Relaxed point defects in CuAlHg2S4 (I-42m)

Each is one defect in a periodic cell, named by the atoms that it adds and removes. Nearby atoms may have rearranged, and its site needn't be the most stable one. Unless it was free, the lattice is the bulk crystal's, which may come from another functional.

One S vacancy (Al6Cu6Hg12S23, charge +2), relaxed in r2SCAN:
47
Lattice="2.7687 -8.3061 -5.7119 2.7687 8.3061 -5.7119 8.3061 -2.7687 5.7119" pbc="T T T"
Hg 5.472 -2.768 -8.672
Hg 8.588 -0.381 -8.242
Hg 5.156 3.039 -8.237
S 4.177 -4.178 -6.889
S 6.813 -1.448 -6.905
S 4.117 1.261 -6.9
Al 5.995 -5.105 -6.069
Cu 8.3 -2.793 -5.715
Cu 2.819 -2.724 -5.672
Al 5.544 -0.011 -5.683
Al 11.116 -0.008 -5.659
Cu 2.781 2.77 -5.739
Al 5.525 5.561 -5.668
S 12.336 -4.2 -4.503
S 9.7 -1.359 -4.532
S 4.166 -1.331 -4.469
S 6.955 1.33 -4.546
S 4.168 4.166 -4.514
S 6.977 -4.135 -4.372
Hg 5.631 2.748 -2.95
Hg 10.945 -2.789 -2.869
Hg 2.718 0.059 -2.871
Hg 8.416 -5.631 -2.825
Hg 5.476 -2.689 -2.828
Hg 8.312 -0.018 -2.841
S 9.707 -9.638 -1.205
S 6.981 -6.946 -1.165
S 9.679 -4.164 -1.169
S 4.141 -4.101 -1.164
S 1.435 -1.379 -1.209
S 6.949 -1.409 -1.203
S 4.171 1.418 -1.218
S 9.687 1.403 -1.233
S 6.928 4.132 -1.242
Cu 10.709 5.166 -0.367
Cu 5.545 -5.539 -0.017
Al 8.314 -2.769 -0.012
Cu 5.585 0.007 -0.003
Al 8.274 2.733 -0.043
S 9.749 -6.936 1.215
S 6.928 -4.13 1.171
S 9.681 -1.39 1.173
S 4.136 -1.336 1.194
S 6.955 1.373 1.195
Hg 8.259 -5.484 2.834
Hg 5.586 -2.787 2.843
Hg 8.342 -0.041 2.825

One S vacancy (Al6Cu6Hg12S23, charge -2), loosely relaxed in r2SCAN:
47
Lattice="2.7687 -8.3061 -5.7119 2.7687 8.3061 -5.7119 8.3061 -2.7687 5.7119" pbc="T T T"
Hg 7.282 0.216 -8.698
Hg 5.791 -2.505 -8.622
S 4.226 -3.903 -7.125
S 4.376 1.423 -6.828
S 6.944 -1.479 -6.582
Al 5.584 -5.17 -5.814
Cu 2.842 2.718 -5.69
Cu 8.26 2.71 -5.713
Cu 8.541 -2.787 -5.586
Al 5.507 -0.059 -5.582
S 12.334 -4.182 -4.452
S 4.191 4.203 -4.494
Hg 3.711 -5.917 -4.365
S 7.035 -4.093 -4.425
S 4.118 -1.393 -4.372
S 9.844 -1.344 -4.385
S 6.914 1.316 -4.389
Hg 8.292 -0.083 -2.765
Hg 2.744 0.055 -2.799
Hg 5.554 2.799 -2.833
Hg 8.116 -5.69 -2.732
Hg 5.418 -2.959 -2.744
Hg 11.222 -2.624 -2.615
S 9.718 -9.627 -1.218
S 6.85 -7.111 -1.165
S 4.008 -4.293 -1.225
S 9.625 -4.13 -1.217
S 1.42 -1.431 -1.178
S 9.696 1.391 -1.163
S 7.018 4.155 -1.225
S 6.884 -1.448 -1.147
S 4.055 1.533 -1.149
Cu 10.768 5.232 -0.26
Al 8.346 -8.259 0.045
Cu 11.062 -5.524 0.004
Al 2.866 -2.807 0.001
Al 8.28 -2.807 0.03
Cu 5.447 0.01 0.036
Al 8.294 2.741 0.016
S 9.648 -1.41 1.214
S 3.995 -1.308 1.249
S 6.886 1.421 1.204
S 9.817 -7.064 1.27
S 6.939 -4.177 1.254
Hg 5.485 -2.619 2.742
Hg 8.406 -5.662 2.816
Hg 8.357 0.11 2.845

One S vacancy (Al6Cu6Hg12S23, charge -1, atomic moments summing to 0.6 μB), relaxed in r2SCAN:
47
Lattice="2.7687 -8.3061 -5.7119 2.7687 8.3061 -5.7119 8.3061 -2.7687 5.7119" pbc="T T T"
Hg 7.892 0.209 -8.652
Hg 5.654 -2.615 -8.594
S 4.17 -4.032 -6.996
S 4.401 1.481 -6.975
S 6.913 -1.386 -6.778
Cu 2.871 2.731 -5.77
Al 5.545 -5.29 -5.729
Al 5.502 0.017 -5.68
Cu 8.257 2.759 -5.71
Al 5.585 5.501 -5.698
Cu 8.379 -2.755 -5.645
S 9.766 -1.349 -4.451
S 4.163 4.189 -4.486
S 12.321 -4.184 -4.438
S 6.946 -4.092 -4.423
S 4.153 -1.349 -4.448
S 6.897 1.347 -4.438
Hg 3.647 -6.049 -4.047
Hg 8.264 -5.586 -2.761
Hg 2.754 0.027 -2.824
Hg 8.268 -0.049 -2.799
Hg 5.515 2.762 -2.826
Hg 5.385 -2.872 -2.736
Hg 11.153 -2.576 -2.667
S 9.7 -9.639 -1.217
S 4.009 -4.247 -1.216
S 9.664 -4.102 -1.184
S 1.412 -1.417 -1.174
S 9.672 1.401 -1.187
S 6.947 4.137 -1.199
S 6.936 -6.991 -1.147
S 6.892 -1.424 -1.148
S 4.03 1.475 -1.109
Cu 10.731 5.212 -0.276
Al 8.285 -2.778 0.034
Al 8.28 2.743 0.012
Al 8.35 -8.275 0.051
Cu 11.04 -5.529 0.059
Cu 5.466 -0.006 0.054
S 9.696 -1.393 1.18
S 6.893 1.41 1.216
S 9.832 -7.099 1.299
S 6.956 -4.164 1.259
S 4.025 -1.341 1.274
Hg 8.412 -5.663 2.817
Hg 5.489 -2.715 2.806
Hg 8.367 0.038 2.819

One Hg vacancy (Al6Cu6Hg11S24, charge -2), relaxed in r2SCAN:
47
Lattice="2.7687 -8.3061 -5.7119 2.7687 8.3061 -5.7119 8.3061 -2.7687 5.7119" pbc="T T T"
Hg 5.556 -2.709 -8.56
S 4.193 -4.171 -6.953
S 6.925 -1.322 -6.907
S 4.36 1.484 -6.942
Cu 2.794 -8.241 -5.682
Al 5.502 -5.573 -5.697
Cu 8.316 -2.76 -5.713
Al 5.505 0.022 -5.712
Cu 2.845 2.734 -5.744
Cu 8.258 2.802 -5.724
S 4.043 -6.729 -4.481
S 6.885 -4.167 -4.522
S 12.424 -4.149 -4.501
S 4.177 -1.396 -4.516
S 9.731 -1.361 -4.508
S 6.924 1.327 -4.465
S 4.169 4.201 -4.484
Hg 5.346 -8.1 -2.927
Hg 2.76 -0.063 -2.857
Hg 5.537 2.765 -2.868
Hg 8.29 -5.487 -2.828
Hg 5.336 -2.983 -2.8
Hg 11.251 -2.551 -2.779
Hg 8.301 -0.057 -2.805
S 9.643 -9.664 -1.232
S 6.922 -6.943 -1.214
S 3.972 -4.257 -1.22
S 9.705 -4.081 -1.239
S 6.897 -1.48 -1.217
S 1.385 -1.426 -1.184
S 4.124 1.398 -1.216
S 9.686 1.406 -1.197
S 6.962 4.127 -1.216
Al 8.324 -8.255 0.013
Cu 11.029 -5.585 0.003
Al 2.814 -2.789 -0.013
Al 8.294 -2.797 -0.002
Cu 5.528 -0.025 0.003
Al 8.324 2.771 0.002
S 9.79 -7.097 1.225
S 6.979 -4.174 1.232
S 4.078 -1.369 1.243
S 9.683 -1.422 1.188
S 6.932 1.423 1.2
Hg 8.514 -5.72 2.798
Hg 5.548 -2.754 2.798
Hg 8.314 -0.012 2.839

One Hg vacancy (Al6Cu6Hg11S24, charge -1, atomic moments summing to 0.9 μB), relaxed in r2SCAN:
47
Lattice="2.7687 -8.3061 -5.7119 2.7687 8.3061 -5.7119 8.3061 -2.7687 5.7119" pbc="T T T"
Hg 5.554 -2.702 -8.574
S 4.198 -4.161 -6.947
S 6.919 -1.325 -6.909
S 4.352 1.487 -6.923
Cu 2.802 -8.26 -5.695
Al 5.502 -5.572 -5.701
Cu 8.315 -2.759 -5.713
Al 5.506 0.015 -5.708
Cu 2.828 2.735 -5.745
S 4.035 -6.74 -4.5
S 6.879 -4.164 -4.523
S 12.418 -4.145 -4.51
S 4.186 -1.402 -4.509
S 9.739 -1.364 -4.511
S 6.915 1.335 -4.473
S 4.169 4.195 -4.487
Hg 5.332 -8.087 -2.912
Hg 2.762 -0.055 -2.866
Hg 5.535 2.767 -2.854
Hg 8.302 -5.487 -2.849
Hg 5.342 -3 -2.782
Hg 11.26 -2.545 -2.776
Hg 8.298 -0.069 -2.826
S 9.644 -9.668 -1.234
S 6.938 -6.944 -1.216
S 3.981 -4.267 -1.188
S 9.707 -4.082 -1.238
S 6.896 -1.472 -1.22
S 1.394 -1.433 -1.192
S 4.122 1.396 -1.214
S 9.673 1.405 -1.203
S 6.958 4.133 -1.215
Al 8.332 -8.261 0.012
Cu 11.022 -5.57 0.004
Cu 5.518 -5.509 0.003
Al 2.813 -2.785 0.002
Al 8.297 -2.787 -0.009
Cu 5.523 -0.026 0.004
Al 8.315 2.772 -0.002
S 9.797 -7.09 1.217
S 6.986 -4.162 1.23
S 4.074 -1.36 1.246
S 9.677 -1.417 1.19
S 6.936 1.412 1.196
Hg 8.503 -5.74 2.805
Hg 5.535 -2.752 2.789
Hg 8.316 -0.001 2.856

One Al vacancy (Al5Cu6Hg12S24, charge -3), relaxed in r2SCAN:
47
Lattice="2.7687 -8.3061 -5.7119 2.7687 8.3061 -5.7119 8.3061 -2.7687 5.7119" pbc="T T T"
Cu 5.515 0.008 -11.367
Hg 5.716 -2.667 -8.505
Hg 8.171 -0.149 -8.503
Hg 5.435 2.658 -8.453
S 4.17 -4.179 -6.926
S 6.889 -1.354 -6.827
S 4.201 1.34 -6.818
Cu 8.272 -2.791 -5.802
Al 5.529 -5.54 -5.721
Cu 2.756 -2.761 -5.656
Al 11.038 -0.011 -5.712
Al 5.548 5.517 -5.705
Cu 8.352 2.778 -5.632
S 4.167 -1.353 -4.622
S 6.929 1.373 -4.607
S 4.187 -6.879 -4.484
S 6.881 -4.179 -4.513
S 9.683 -1.383 -4.537
S 4.168 4.181 -4.514
S 12.412 -4.19 -4.449
Hg 5.655 2.635 -2.964
Hg 8.269 -5.492 -2.853
Hg 5.336 -2.667 -2.94
Hg 2.895 -0.165 -2.923
Hg 8.183 0.131 -2.936
Hg 8.26 5.536 -2.852
Hg 11.163 -2.526 -2.807
S 6.964 -1.434 -1.253
S 9.662 -9.662 -1.21
S 6.948 -6.954 -1.228
S 4.163 -4.122 -1.189
S 9.674 -4.116 -1.235
S 1.408 -1.392 -1.171
S 4.11 1.424 -1.242
S 9.662 1.411 -1.2
S 6.946 4.095 -1.207
Cu 5.561 0.015 -0.054
Cu 11.097 -0.019 -0.075
Al 8.335 -2.75 -0.026
Al 8.328 2.78 0.018
S 9.663 -6.983 1.203
S 6.991 -4.09 1.228
S 4.146 -1.382 1.182
S 9.687 -1.409 1.202
S 6.945 1.414 1.203
Hg 8.366 -0.009 2.842
Hg 8.346 -5.565 2.868

One interstitial S atom (Al6Cu6Hg12S25, charge -2), loosely relaxed in r2SCAN:
49
Lattice="2.7687 -8.3061 -5.7119 2.7687 8.3061 -5.7119 8.3061 -2.7687 5.7119" pbc="T T T"
Hg 5.472 2.669 -8.588
Hg 5.529 -2.911 -8.396
S 4.074 -4.353 -6.955
S 4.133 1.274 -6.962
S 6.868 -1.352 -6.908
Cu 2.834 2.829 -5.83
Al 5.454 -5.599 -5.729
Cu 8.372 -2.674 -5.732
Al 5.492 -0.028 -5.7
Al 5.533 5.559 -5.664
Cu 7.996 2.917 -5.473
Cu 3.004 8.067 -5.441
S 6.851 -4.136 -4.628
S 4.1 -1.43 -4.565
S 4.159 4.182 -4.504
S 4.294 -6.971 -4.36
S 12.484 -4.365 -4.408
S 9.723 -1.338 -4.447
S 6.652 1.361 -4.333
Hg 8.142 -5.629 -3.223
Hg 10.973 -2.917 -2.947
Hg 5.463 -2.834 -2.886
Hg 2.731 -0.029 -2.93
Hg 8.317 0.063 -2.901
Hg 5.828 -8.187 -2.65
Hg 5.499 2.942 -2.65
S 8.953 -7.663 -2.25
S 9.797 1.487 -1.372
S 9.578 -4.217 -1.274
S 6.921 -1.467 -1.321
S 4.018 1.384 -1.272
S 7.04 4.359 -1.338
S 4.042 -4.127 -1.207
S 1.439 -1.432 -1.22
S 9.754 -10.019 -0.673
S 6.575 -6.913 -0.672
Al 8.388 2.882 -0.233
Al 8.344 -8.291 -0.106
Cu 11.038 -5.595 -0.116
Al 8.289 -2.81 -0.122
Cu 5.42 -0.11 -0.149
S 6.968 1.464 0.535
S 9.717 -1.425 1.039
S 9.732 -6.976 1.192
S 6.898 -4.034 1.196
S 4.132 -1.406 1.252
Hg 8.231 -0.062 2.391
Hg 8.382 -5.491 2.681
Hg 5.942 -2.441 2.926

One interstitial S atom (Al6Cu6Hg12S25, charge -1, atomic moments summing to 0.8 μB), relaxed in r2SCAN:
49
Lattice="2.7687 -8.3061 -5.7119 2.7687 8.3061 -5.7119 8.3061 -2.7687 5.7119" pbc="T T T"
Hg 5.485 2.7 -8.593
Hg 5.498 -2.87 -8.481
S 4.106 -4.309 -6.959
S 4.138 1.3 -6.962
S 6.854 -1.375 -6.927
Al 5.489 -5.583 -5.73
Cu 8.327 -2.718 -5.748
Al 5.492 -0.032 -5.723
Al 5.546 5.561 -5.677
Cu 8.006 2.916 -5.496
Cu 2.994 8.072 -5.497
S 6.868 -4.15 -4.585
S 4.113 -1.423 -4.569
S 12.461 -4.288 -4.466
S 9.712 -1.342 -4.532
S 4.153 4.186 -4.524
S 4.272 -6.95 -4.401
S 6.714 1.346 -4.39
Hg 8.151 -5.592 -3.071
Hg 5.488 -2.793 -2.882
Hg 10.989 -2.841 -2.936
Hg 2.784 -0.016 -2.913
Hg 8.333 0.032 -2.899
Hg 5.468 2.896 -2.75
Hg 5.722 -8.225 -2.669
S 8.857 -7.792 -2.221
S 9.775 1.455 -1.351
S 9.603 -4.191 -1.285
S 6.933 -1.438 -1.293
S 6.984 4.275 -1.321
S 4.053 -4.108 -1.223
S 1.459 -1.446 -1.245
S 4.069 1.386 -1.246
S 9.838 -10.012 -0.801
S 6.594 -6.807 -0.792
Al 8.375 2.851 -0.222
Al 8.337 -8.296 -0.098
Cu 11.039 -5.592 -0.109
Al 8.291 -2.801 -0.098
Cu 5.501 -0.048 -0.087
Cu 11.114 0.033 -0.087
S 7.005 1.483 0.739
S 9.71 -1.436 1.084
S 9.715 -6.973 1.178
S 6.91 -4.045 1.202
S 4.135 -1.389 1.239
Hg 8.287 -0.113 2.573
Hg 8.367 -5.505 2.708
Hg 5.768 -2.552 2.927

One interstitial Hg atom (Al6Cu6Hg13S24, charge +2), loosely relaxed in r2SCAN:
49
Lattice="2.7687 -8.3061 -5.7119 2.7687 8.3061 -5.7119 8.3061 -2.7687 5.7119" pbc="T T T"
Hg 5.684 -2.561 -8.823
Hg 8.291 -0.102 -8.604
S 4.211 1.374 -7.002
S 6.873 -1.383 -6.926
S 4.527 -3.967 -6.832
Cu 2.828 -2.801 -5.684
Cu 8.316 -2.733 -5.741
Al 5.528 0.029 -5.744
Al 5.712 -5.511 -5.626
Al 10.93 -0.036 -5.633
S 4.242 -6.875 -4.561
S 12.415 -4.079 -4.571
S 4.176 4.183 -4.606
S 4.183 -1.327 -4.501
S 6.872 1.402 -4.539
S 7.059 -4.158 -4.442
S 9.586 -1.354 -4.428
Hg 2.847 -5.542 -2.882
Hg 5.569 -2.756 -2.922
Hg 11.055 -2.709 -2.892
Hg 5.535 2.844 -2.921
Hg 8.199 0.1 -2.839
Hg 2.974 -0.122 -2.658
Hg 8.147 -5.517 -2.626
Hg 11.085 -8.233 -1.421
S 6.946 4.296 -1.352
S 9.793 -4.227 -1.272
S 4.155 -4.087 -1.267
S 9.379 -9.798 -1.214
S 6.83 -7.023 -1.189
S 6.997 -1.46 -1.204
S 1.353 -1.378 -1.232
S 4.224 1.481 -1.232
S 9.661 1.471 -1.247
Al 8.314 2.954 -0.168
Cu 5.485 -5.531 -0.05
Al 8.392 -2.895 -0.123
Al 2.763 -2.746 -0.088
Cu 5.615 0.041 -0.062
Cu 11.113 0.002 -0.095
Cu 11.062 -10.992 -0.047
S 7.017 -4.221 1.089
S 9.906 -1.673 1.088
S 4.122 -1.329 1.077
S 6.814 1.728 1.068
S 9.66 -7.002 1.165
Hg 8.39 0.054 1.387
Hg 5.457 -2.902 2.485
Hg 8.372 -5.539 2.806

One interstitial Hg atom (Al6Cu6Hg13S24, charge +1, atomic moments summing to 0.7 μB), loosely relaxed in r2SCAN:
49
Lattice="2.7687 -8.3061 -5.7119 2.7687 8.3061 -5.7119 8.3061 -2.7687 5.7119" pbc="T T T"
Hg 5.564 -2.754 -8.704
Hg 8.263 -0.104 -8.555
S 4.246 1.378 -7.025
S 6.872 -1.385 -6.915
S 4.543 -3.891 -6.626
Cu 2.796 -8.288 -5.676
Cu 8.309 -2.751 -5.718
Al 5.536 0.029 -5.734
Al 5.738 -5.51 -5.602
Cu 2.79 -2.733 -5.624
Al 10.933 -0.037 -5.592
S 6.893 1.419 -4.555
S 4.183 4.19 -4.594
S 4.269 -6.885 -4.543
S 12.415 -4.16 -4.514
S 4.176 -1.261 -4.451
S 7.105 -4.205 -4.391
S 9.572 -1.353 -4.397
Hg 5.557 -2.786 -3
Hg 2.886 -5.537 -2.893
Hg 11.058 -2.72 -2.877
Hg 5.576 2.852 -2.904
Hg 8.372 -5.757 -2.763
Hg 2.723 0.042 -2.769
Hg 8.171 0.1 -2.821
Hg 11.071 -8.174 -1.527
S 6.954 4.334 -1.379
S 9.766 -4.272 -1.311
S 4.165 -4.071 -1.261
S 4.14 1.48 -1.305
S 9.651 1.493 -1.267
S 6.89 -7.006 -1.193
S 6.959 -1.483 -1.249
S 1.359 -1.384 -1.226
S 9.408 -9.857 -1.023
Al 8.357 -2.915 -0.187
Cu 5.519 -0.026 -0.175
Al 8.29 2.968 -0.185
Cu 5.523 -5.518 -0.06
Al 2.775 -2.739 -0.073
Cu 11.135 0.066 -0.144
S 6.734 1.673 0.831
S 9.948 -1.695 0.858
S 6.989 -4.165 1.11
S 4.111 -1.317 1.1
S 9.664 -6.99 1.195
Hg 8.464 0.097 1.521
Hg 5.586 -2.709 2.586
Hg 8.353 -5.526 2.793

One interstitial Al atom (Al7Cu6Hg12S24, charge +3), relaxed in r2SCAN:
49
Lattice="2.7687 -8.3061 -5.7119 2.7687 8.3061 -5.7119 8.3061 -2.7687 5.7119" pbc="T T T"
Hg 5.618 -2.682 -8.628
Hg 8.266 -0.094 -8.615
Hg 5.582 2.654 -8.514
S 4.333 -4.08 -6.877
S 6.878 -1.343 -6.878
S 4.119 1.375 -6.925
Al 5.573 -5.547 -5.664
Cu 8.307 -2.713 -5.707
Al 11.085 -0.06 -5.71
Al 5.504 0.043 -5.74
Cu 8.303 2.711 -5.733
S 4.039 -1.272 -4.563
S 4.147 4.187 -4.553
S 4.193 -6.912 -4.522
S 6.957 -4.139 -4.5
S 12.473 -4.11 -4.504
S 9.771 -1.447 -4.493
S 6.785 1.466 -4.529
Hg 8.323 0.068 -3.249
Hg 5.196 -2.946 -3.122
Hg 5.498 2.909 -2.85
Hg 11.092 -2.84 -2.802
Hg 7.917 -5.382 -2.615
Hg 3.086 -0.135 -2.579
S 9.612 -9.761 -1.232
S 6.874 -7.077 -1.172
S 9.676 -4.229 -1.218
S 4.184 -4.131 -1.211
S 1.372 -1.401 -1.201
S 7.063 -1.411 -1.228
S 9.554 1.424 -1.233
S 6.915 4.216 -1.218
S 4.242 1.482 -1.147
Cu 11.078 -11.036 -0.009
Cu 11.075 -5.609 -0.015
Al 8.31 -2.922 0.004
Al 2.771 -2.785 -0.025
Cu 5.551 0.003 0.027
Al 8.31 0.005 0.005
Cu 11.073 0.009 -0.01
Al 8.302 2.945 -0.005
S 9.755 -7.068 1.177
S 6.925 -4.23 1.204
S 4.136 -1.412 1.159
S 9.561 -1.405 1.232
S 7.066 1.419 1.24
Hg 8.665 -5.392 2.623
Hg 5.512 -2.802 2.763
Hg 8.314 0.077 3.273

S in place of one Cu atom (Al6Cu5Hg12S25, charge +1), relaxed in r2SCAN:
48
Lattice="2.7687 -8.3061 -5.7119 2.7687 8.3061 -5.7119 8.3061 -2.7687 5.7119" pbc="T T T"
Hg 5.555 -2.703 -8.708
Hg 8.424 -0.289 -8.453
Hg 5.245 2.898 -8.368
S 4.195 -4.095 -6.979
S 6.843 -1.406 -6.907
S 4.1 1.26 -6.896
S 3.048 -7.593 -6.133
Al 5.58 -5.462 -5.837
Cu 8.294 -2.747 -5.7
Al 5.532 -0.013 -5.681
Al 5.658 5.378 -5.677
Al 10.976 0.101 -5.557
Cu 8.34 2.691 -5.647
S 4.109 -6.723 -4.592
S 12.32 -4.259 -4.517
S 6.907 -4.179 -4.529
S 4.173 -1.398 -4.522
S 9.686 -1.365 -4.458
S 6.906 1.314 -4.466
S 4.19 4.107 -4.515
Hg 8.285 -5.531 -2.853
Hg 11.043 -2.908 -2.874
Hg 5.493 -2.812 -2.886
Hg 2.788 -0.023 -2.875
Hg 8.263 -0.056 -2.784
Hg 5.568 2.776 -2.847
Hg 8.397 5.479 -2.763
Hg 11.029 2.811 -2.703
S 9.636 -9.265 -1.278
S 6.897 -6.961 -1.215
S 4.228 -4.272 -1.202
S 9.619 -4.176 -1.177
S 1.659 -1.607 -1.245
S 6.887 -1.484 -1.191
S 4.13 1.397 -1.241
S 9.626 1.362 -1.166
S 6.934 4.164 -1.197
Cu 11.072 -5.54 -0.006
Al 8.269 -2.805 0.021
Cu 5.477 -0.065 -0.047
Cu 11.054 -0.045 0.015
Al 8.224 2.72 0.01
S 6.802 1.374 1.141
S 4.19 -1.465 1.236
S 9.658 -1.467 1.217
S 9.655 -6.873 1.268
S 6.943 -4.172 1.268
Hg 8.511 0.284 2.612

S in place of one Hg atom (Al6Cu6Hg11S25, charge +2), loosely relaxed in r2SCAN:
48
Lattice="2.7687 -8.3061 -5.7119 2.7687 8.3061 -5.7119 8.3061 -2.7687 5.7119" pbc="T T T"
Hg 5.528 -2.667 -8.654
Hg 8.438 -0.23 -8.329
S 4.178 -4.099 -7.004
S 6.827 -1.386 -6.851
S 4.225 1.443 -6.767
Al 5.549 -5.406 -5.796
Al 11.075 -0.13 -5.793
Cu 8.29 -2.783 -5.66
Cu 2.79 -2.709 -5.749
Cu 8.31 2.708 -5.674
Al 5.5 0.002 -5.616
Al 5.556 5.514 -5.645
S 4.026 -6.764 -4.627
S 6.841 -4.123 -4.459
S 12.402 -4.11 -4.528
S 9.761 -1.414 -4.482
S 4.151 4.181 -4.47
S 4.181 -1.418 -4.434
S 6.923 1.322 -4.433
S 2.764 -5.527 -3.543
Hg 8.253 5.445 -2.951
Hg 8.348 -5.454 -2.902
Hg 8.284 -0.132 -2.851
Hg 2.805 0.051 -2.903
Hg 5.536 2.751 -2.839
Hg 5.357 -2.928 -2.696
Hg 11.285 -2.619 -2.737
Hg 10.922 2.957 -2.64
S 9.662 -9.748 -1.321
S 7.013 -6.934 -1.178
S 9.696 -4.115 -1.226
S 1.487 -1.381 -1.179
S 6.908 -1.448 -1.188
S 4.091 1.422 -1.167
S 9.628 1.388 -1.182
S 6.914 4.15 -1.206
S 4.097 -4.231 -1.031
Al 8.329 -2.767 -0.027
Cu 5.542 0.018 -0.015
Cu 11.063 0.001 0.022
Al 8.275 2.791 0.011
S 9.833 -7.068 1.054
S 7.001 -4.201 1.18
S 9.652 -1.399 1.2
S 4.115 -1.323 1.226
S 6.918 1.418 1.193
Hg 8.288 0.043 2.849
Cu 8.329 -2.78 5.662

S in place of one Hg atom (Al6Cu6Hg11S25, charge +1, atomic moments summing to 0.8 μB), loosely relaxed in r2SCAN:
48
Lattice="2.7687 -8.3061 -5.7119 2.7687 8.3061 -5.7119 8.3061 -2.7687 5.7119" pbc="T T T"
Hg 5.526 -2.669 -8.639
Hg 8.398 -0.187 -8.36
S 4.183 -4.107 -7.002
S 6.838 -1.38 -6.849
S 4.248 1.441 -6.758
Al 5.55 -5.422 -5.79
Al 11.068 -0.11 -5.784
Cu 8.291 -2.778 -5.664
Cu 8.3 2.696 -5.658
Cu 2.767 2.768 -5.673
Al 5.496 -0.002 -5.614
Al 5.565 5.511 -5.645
S 4.028 -6.782 -4.661
S 6.844 -4.13 -4.465
S 12.406 -4.114 -4.528
S 9.758 -1.407 -4.482
S 4.159 4.191 -4.455
S 4.18 -1.429 -4.437
S 6.925 1.303 -4.417
S 2.757 -5.524 -3.587
Hg 8.335 -5.453 -2.883
Hg 2.821 0.048 -2.903
Hg 8.245 5.464 -2.947
Hg 8.29 -0.136 -2.821
Hg 5.545 2.752 -2.845
Hg 5.333 -2.955 -2.706
Hg 11.3 -2.587 -2.743
Hg 10.949 2.953 -2.649
S 9.647 -9.738 -1.314
S 6.993 -6.931 -1.184
S 9.697 -4.086 -1.243
S 6.899 -1.464 -1.182
S 1.501 -1.392 -1.186
S 4.103 1.42 -1.173
S 9.644 1.387 -1.179
S 6.919 4.143 -1.201
S 4.092 -4.234 -1.015
Cu 11.095 -5.461 -0.058
Al 8.325 -2.774 -0.015
Cu 5.553 0.013 -0.011
Al 8.284 2.786 0.015
S 9.818 -7.042 1.026
S 6.997 -4.207 1.194
S 9.648 -1.405 1.214
S 4.104 -1.311 1.229
S 6.918 1.425 1.203
Hg 8.285 0.033 2.85
Cu 8.317 -2.801 5.639

S in place of one Al atom (Al5Cu6Hg12S25, charge +1), loosely relaxed in r2SCAN:
48
Lattice="2.7687 -8.3061 -5.7119 2.7687 8.3061 -5.7119 8.3061 -2.7687 5.7119" pbc="T T T"
Hg 8.263 -0.106 -8.589
Hg 5.704 -2.726 -8.509
S 4.191 -4.169 -6.929
S 7.172 -1.555 -6.936
S 4.007 1.274 -6.741
Al 5.532 -5.539 -5.727
Cu 8.453 -2.88 -5.694
S 5.096 -0.057 -5.664
Al 11.084 -0.05 -5.705
Cu 2.769 8.267 -5.692
Cu 2.739 2.81 -5.623
S 4.189 -6.938 -4.515
S 6.904 -4.176 -4.517
S 3.877 -1.376 -4.542
S 9.714 -1.35 -4.462
S 7.109 1.549 -4.527
S 4.232 4.152 -4.529
S 12.503 -4.211 -4.436
Hg 8.203 -5.632 -2.878
Hg 2.937 -5.43 -2.929
Hg 10.949 -2.904 -2.936
Hg 5.593 -2.697 -2.946
Hg 8.245 0.127 -2.884
Hg 5.671 2.726 -2.902
Hg 11.02 2.801 -2.853
Hg 8.248 5.6 -2.843
Hg 2.58 0.175 -2.731
S 6.949 -1.377 -1.259
S 9.694 -9.699 -1.188
S 6.953 -7.006 -1.206
S 9.602 -4.162 -1.233
S 4.183 -4.102 -1.248
S 1.398 -1.437 -1.195
S 4.162 1.45 -1.235
S 9.709 1.396 -1.184
S 7.042 4.08 -1.2
Cu 10.961 -5.631 -0.062
Cu 5.66 -5.429 -0.033
Al 2.795 -2.774 -0.007
Al 8.297 -2.745 -0.031
Cu 5.557 0.034 -0.048
Al 8.377 2.755 0.035
S 4.184 -1.394 1.139
S 6.97 -4.058 1.232
S 9.604 -1.366 1.213
S 6.941 1.42 1.187
S 9.629 -6.981 1.261
Hg 8.215 0.077 2.9

Cu in place of one S atom (Al6Cu7Hg12S23, charge +1), relaxed in r2SCAN:
48
Lattice="2.7687 -8.3061 -5.7119 2.7687 8.3061 -5.7119 8.3061 -2.7687 5.7119" pbc="T T T"
Hg 5.54 -2.644 -8.587
Hg 8.156 0.171 -8.494
S 4.399 1.504 -7.064
S 4.137 -4.08 -6.889
S 6.889 -1.343 -6.87
Al 5.663 -5.235 -5.76
Cu 2.891 2.774 -5.812
Al 5.489 0.056 -5.723
Cu 8.205 2.835 -5.699
Al 5.537 5.529 -5.666
Cu 8.289 -2.698 -5.622
S 4.188 -1.349 -4.494
S 9.72 -1.325 -4.459
S 6.901 1.343 -4.469
S 4.121 4.202 -4.461
S 6.901 -4.05 -4.357
S 12.288 -4.142 -4.409
Hg 3.287 -6.352 -3.791
Hg 2.694 -0.041 -2.976
Hg 11.018 2.615 -2.972
Hg 5.667 2.879 -2.926
Hg 8.347 -5.538 -2.801
Hg 8.266 -0.028 -2.79
Hg 8.258 5.573 -2.787
Hg 5.344 -2.804 -2.665
Hg 11.034 -2.58 -2.64
S 9.667 -9.588 -1.2
S 3.943 -4.202 -1.211
S 6.888 -1.387 -1.152
S 9.677 1.447 -1.182
S 6.928 -6.878 -1.137
S 9.647 -4.1 -1.133
S 1.422 -1.267 -1.068
S 3.963 1.397 -1.057
S 6.866 4.146 -1.137
Cu 10.782 5.396 -0.098
Al 8.269 -2.733 0.04
Al 8.271 2.768 0.036
Al 8.31 -8.248 0.063
Cu 11.019 -5.518 0.101
Cu 5.521 0.006 0.076
Cu 2.198 0.605 0.299
S 9.704 -1.338 1.145
S 6.916 1.405 1.242
S 9.82 -7.085 1.322
S 6.902 -4.093 1.271
S 4.043 -1.325 1.303
Hg 8.394 0.019 2.843
